Relaxed structures from a DFT study of one Hf atom on free-standing monolayer 1T-PtSe2 with two Se vacancies, one in each face and as close as they can be

They can include metastable forms and reference structures, such as a clean host or a free molecule. Learned potentials proposed many of the starting structures, and made any amorphous part.

A slab (HfPt16Se30), relaxed in r2SCAN+rVV10:
47
Lattice="14.737 0 0 -7.3685 12.7626 0 0 0 17" pbc="T T F"
Se 4.884 2.829 7.048
Se -4.389 12.333 6.961
Se 11.931 2.681 7.118
Se -0.898 5.836 7.147
Se 8.214 9.087 7.075
Se 0.923 2.484 7.183
Se 8.368 2.712 7.195
Se 2.783 5.837 7.191
Se 6.475 5.931 7.23
Se 10.146 5.984 7.223
Se 0.935 9.043 7.175
Se -2.756 9.099 7.205
Se 4.614 9.099 7.24
Se 2.849 12.243 7.241
Se -0.876 12.272 7.183
Pt 7.018 11.32 7.59
Pt 2.848 1.603 8.443
Pt 13.938 1.308 8.54
Pt 6.522 1.649 8.506
Pt 10.207 1.617 8.543
Pt 0.924 4.698 8.452
Pt -2.74 4.78 8.467
Pt 4.645 4.815 8.525
Pt 8.334 4.847 8.521
Pt -0.909 7.972 8.491
Pt 2.762 7.974 8.52
Pt -4.622 8.1 8.545
Pt -2.7 11.226 8.519
Pt 0.947 11.184 8.505
Pt 6.465 8.03 8.559
Pt 4.578 11.183 8.662
Hf -5.908 12.161 8.983
Se -0.898 3.566 9.722
Se 4.672 0.601 9.837
Se 2.773 3.655 9.779
Se 6.505 3.765 9.839
Se 10.177 3.758 9.834
Se -2.762 6.925 9.803
Se 0.913 6.854 9.798
Se -0.896 10.111 9.826
Se 8.345 0.544 9.855
Se 12.051 0.532 9.897
Se 4.605 6.943 9.881
Se 8.309 6.984 9.86
Se 2.698 10.067 9.88
Se 6.503 10.193 9.884
Se -4.461 10.194 10.039

A slab (HfPt16Se30, net moment 2 μB), relaxed in r2SCAN+rVV10:
47
Lattice="14.737 0 0 -7.3685 12.7626 0 0 0 17" pbc="T T F"
Se 1.083 2.778 6.972
Se 4.863 2.811 7.049
Se 11.952 2.571 7.061
Se 8.272 8.978 7.098
Se -2.781 9.066 7.136
Se 8.353 2.644 7.22
Se -0.885 5.824 7.193
Se 10.232 5.797 7.212
Se 2.8 5.865 7.175
Se 6.51 5.893 7.186
Se 0.913 9.051 7.162
Se 4.64 9.111 7.227
Se 2.798 12.215 7.225
Se -4.765 12.324 7.168
Se -0.94 12.256 7.18
Pt 13.312 0.417 7.56
Pt 2.795 1.66 8.441
Pt -2.855 11.212 8.439
Pt 6.472 1.616 8.516
Pt 10.167 1.588 8.546
Pt -2.686 4.711 8.531
Pt 0.98 4.809 8.512
Pt 4.668 4.824 8.5
Pt 8.343 4.797 8.511
Pt -4.616 7.999 8.457
Pt -0.937 7.989 8.479
Pt 2.773 7.992 8.493
Pt 6.485 8.036 8.532
Pt 0.9 11.169 8.506
Pt 8.089 11.436 8.524
Pt 4.59 11.146 8.641
Hf 0.183 1.543 9.001
Se -4.752 10.205 9.703
Se 4.538 0.569 9.773
Se 2.831 3.743 9.833
Se 10.183 3.707 9.848
Se 6.492 3.752 9.832
Se -2.769 6.908 9.793
Se 0.923 6.932 9.814
Se 8.323 6.937 9.823
Se 4.624 6.958 9.844
Se -0.991 10.126 9.785
Se 8.297 0.518 9.869
Se 12.073 0.548 9.857
Se 2.687 10.07 9.863
Se 6.472 10.181 9.875
Se -0.794 3.8 10.028

A slab (HfPt16Se30, net moment 2 μB), relaxed in r2SCAN+rVV10:
47
Lattice="14.737 0 0 -7.3685 12.7626 0 0 0 17" pbc="T T F"
Se 11.8 2.724 7.12
Se 4.835 2.795 7.076
Se 8.257 8.861 7.12
Se 0.858 2.586 7.169
Se -0.939 5.837 7.19
Se 2.77 5.848 7.22
Se -2.785 9.036 7.19
Se 0.928 9.047 7.177
Se -4.702 12.218 7.169
Se -0.921 12.241 7.22
Se 8.308 2.646 7.267
Se 6.443 5.875 7.267
Se 10.139 5.856 7.255
Se 4.649 9.099 7.262
Se 2.835 12.243 7.262
Pt 2.787 1.612 8.415
Pt 0.902 4.756 8.496
Pt -0.926 7.977 8.501
Pt 2.772 7.993 8.529
Pt -2.801 11.17 8.496
Pt 0.937 11.17 8.529
Pt 13.796 1.543 8.556
Pt 6.459 1.603 8.559
Pt 10.135 1.593 8.599
Pt 4.616 4.796 8.559
Pt 8.294 4.79 8.562
Pt 11.97 4.775 8.552
Pt 6.446 7.984 8.598
Pt 10.119 7.983 8.552
Pt 4.637 11.188 8.634
Pt 8.232 11.179 8.553
Se 4.537 0.529 9.834
Hf 0.981 0.567 9.78
Se -0.911 3.701 9.838
Se 2.725 3.669 9.833
Se 0.906 6.901 9.826
Se -4.621 10.128 9.837
Se -0.942 10.101 9.826
Se 8.286 0.5 9.915
Se 12.021 0.527 9.924
Se 6.447 3.724 9.885
Se 10.135 3.728 9.899
Se -2.735 6.932 9.883
Se 4.574 6.93 9.915
Se 8.294 6.917 9.898
Se 2.736 10.091 9.863
Se 6.465 10.15 9.923

A slab (HfPt16Se30, net moment 2 μB), relaxed in r2SCAN+rVV10:
47
Lattice="14.737 0 0 -7.3685 12.7626 0 0 0 17" pbc="T T F"
Pt -0.999 2.137 6.8
Se 1.323 2.742 7.025
Se 11.497 2.819 7.081
Se -0.922 5.794 7.389
Se 0.948 9.012 7.437
Se -4.673 12.159 7.43
Se 8.242 2.624 7.535
Se 4.669 2.65 7.497
Se 2.805 5.84 7.46
Se 6.438 5.87 7.539
Se 10.104 5.871 7.509
Se -2.777 9.011 7.455
Se -0.916 12.222 7.486
Se 2.853 12.197 7.468
Se 4.663 9.095 7.553
Se 8.255 9.105 7.565
Pt 2.685 1.474 8.714
Pt 0.947 4.708 8.666
Pt 11.956 4.729 8.709
Pt -0.911 7.932 8.738
Pt 10.129 1.579 8.761
Pt 4.591 4.743 8.841
Pt 8.275 4.78 8.837
Pt -4.615 7.991 8.831
Pt 2.783 7.959 8.796
Pt -2.79 11.138 8.762
Pt 0.963 11.14 8.768
Hf -0.363 1.224 8.926
Pt 6.425 1.555 8.871
Pt 6.469 8.026 8.899
Pt 4.679 11.175 8.872
Pt -6.479 11.325 8.867
Se 0.906 6.816 10.048
Se 4.479 0.478 10.113
Se 8.343 0.479 10.142
Se 12.078 0.569 10.094
Se -0.863 3.615 10.057
Se 2.703 3.61 10.071
Se 10.151 3.693 10.096
Se -2.725 6.852 10.082
Se -0.904 10.056 10.09
Se 2.738 10.07 10.125
Se 6.438 3.7 10.182
Se 4.602 6.896 10.16
Se 8.305 6.909 10.184
Se -4.555 10.118 10.169
Se 6.5 10.217 10.2

A slab (HfPt16Se30, net moment 2 μB), relaxed in r2SCAN+rVV10:
47
Lattice="14.737 0 0 -7.3685 12.7626 0 0 0 17" pbc="T T F"
Se 11.795 2.824 6.934
Se 0.995 2.639 7.1
Se 4.72 2.728 7.202
Se 2.766 5.833 7.232
Se -0.901 5.883 7.198
Se 10.135 5.891 7.231
Se -2.74 9.069 7.21
Se 0.954 9.077 7.214
Se -4.639 12.255 7.223
Se -0.88 12.272 7.223
Pt 6.462 12.357 7.236
Se 8.323 2.698 7.251
Se 6.466 5.897 7.252
Se 4.67 9.138 7.281
Se 8.292 9.066 7.256
Se 2.863 12.268 7.251
Hf 13.594 1.82 8.407
Pt 2.775 1.582 8.483
Pt -2.748 4.823 8.523
Pt 0.915 4.775 8.53
Pt -0.89 8.008 8.536
Pt 2.796 7.993 8.532
Pt -2.746 11.202 8.52
Pt 0.974 11.203 8.543
Pt 6.479 1.622 8.575
Pt 10.198 1.645 8.551
Pt 4.606 4.79 8.577
Pt 8.302 4.829 8.575
Pt -4.586 8.023 8.556
Pt 6.483 8.051 8.611
Pt -6.402 11.239 8.589
Pt 4.645 11.217 8.657
Se 4.572 0.564 9.837
Se 0.949 6.914 9.843
Se 8.369 0.574 9.867
Se 2.74 3.676 9.853
Se 6.463 3.754 9.903
Se 10.16 3.769 9.878
Se -2.731 6.929 9.853
Se 4.618 6.941 9.888
Se 8.32 6.956 9.906
Se -0.887 10.138 9.859
Se 2.761 10.094 9.899
Se -4.565 10.16 9.87
Se 6.518 10.203 9.943
Se -0.922 3.887 10.043
Se 11.961 0.529 10.066

A slab (HfPt16Se30), relaxed in r2SCAN+rVV10:
47
Lattice="14.737 0 0 -7.3685 12.7626 0 0 0 17" pbc="T T F"
Se 1.405 2.755 6.816
Se 11.494 2.731 6.952
Pt -0.91 2.254 7.103
Se -0.932 5.861 7.103
Se 2.857 5.913 7.208
Se -4.569 12.198 7.232
Se 4.713 2.7 7.287
Se 6.45 5.925 7.33
Se 10.059 5.926 7.274
Se -2.773 9.045 7.282
Se 0.933 9.06 7.28
Se 8.295 9.065 7.306
Se -0.917 12.254 7.327
Se 8.254 2.658 7.365
Se 4.623 9.177 7.374
Se 2.767 12.221 7.381
Pt 0.978 4.749 8.362
Pt 11.928 4.755 8.43
Pt 2.817 1.547 8.461
Pt -0.916 7.943 8.545
Hf 13.877 0.242 8.553
Pt 4.611 4.801 8.616
Pt 8.268 4.829 8.641
Pt 2.765 7.988 8.611
Pt -2.755 11.146 8.627
Pt -6.337 11.279 8.597
Pt 6.429 1.596 8.697
Pt 10.079 1.602 8.672
Pt -4.603 8.015 8.654
Pt 6.461 8.07 8.664
Pt 0.914 11.151 8.662
Pt 4.59 11.227 8.733
Se -0.871 3.455 9.439
Se 2.704 3.67 9.808
Se 0.898 6.797 9.82
Se 4.512 0.511 9.948
Se 10.155 3.77 9.905
Se -2.717 6.822 9.858
Se 4.604 6.943 9.948
Se 8.273 0.506 10.03
Se 6.434 3.752 9.996
Se 8.284 6.956 9.976
Se -0.921 10.029 9.952
Se 6.544 10.249 9.969
Se -4.419 10.039 10.1
Se 2.553 9.965 10.112
Se 11.849 0.518 10.184
